Computed properties of ZrTaGaC (P-6m2)

This crystal was derived from HfTaGaC (P-3m1; itself a constructed crystal) by replacing Hf by Zr, then rearranging the Zr and Ta atoms into a pattern of space group P-6m2.

Structure relaxed by r2SCAN in the program VASP. Relaxed separately: the machine-learned potential PET-OMat-S.

Computing times, on virtual CPUs of a shared AMD EPYC server
Method | k-points | One run
r2SCAN (VASP) | 11×11×1 | not given
r2SCAN (GPAW) | 11×11×1 | 3.6 min on 8 CPUs
TASK (VASP) | 11×11×1 | not given
PET-OMat-S | n/a | under 1 s on 1 CPU
One run is the wall time to compute the 16-atom cell from scratch, at fixed geometry with those k-points, plus any analysis of its bands, orbitals and charges, which differs between methods.

The formation energy's elemental references include diamond-cubic C. The density of states is a broadened average over interpolated bands, and can be 20% or more from the value at the Fermi level itself.

The crystal is hexagonal (P-6m2). Its primitive cell in POSCAR format:
ZrTaGaC
1.0
3.2319 0 0
-1.6159 2.7989 0
0 0 27.501
C Ga Zr Ta
4 4 4 4
Direct
0 0 0.9942
0 0 0.506
0 0 0.2558
0 0 0.744
0.3333 0.6667 0.3856
0.3333 0.6667 0.8644
0.6667 0.3333 0.125
0.6667 0.3333 0.625
0.3333 0.6667 0.0408
0.6667 0.3333 0.9468
0.3333 0.6667 0.2092
0.6667 0.3333 0.3032
0.3333 0.6667 0.5489
0.6667 0.3333 0.4636
0.3333 0.6667 0.7011
0.6667 0.3333 0.7864

Method | Formation energy (eV/atom) | Volume per atom (Å³) | Bulk modulus (GPa) | Density of states within 0.4 eV of E_F (states/eV per atom)
r2SCAN | −0.706 | 15.55 | n/a | 0.36
PET-OMat-S | −0.648 | 15.69 | 149 | n/a

It has no band gap in r2SCAN, and the states at the Fermi level are mainly Ta d and Zr d.

At 0 K, PET-OMat-S finds no imaginary vibration in a supercell of 64 atoms. In r2SCAN another ordering, of space group P63mc, lies 46 meV/atom lower.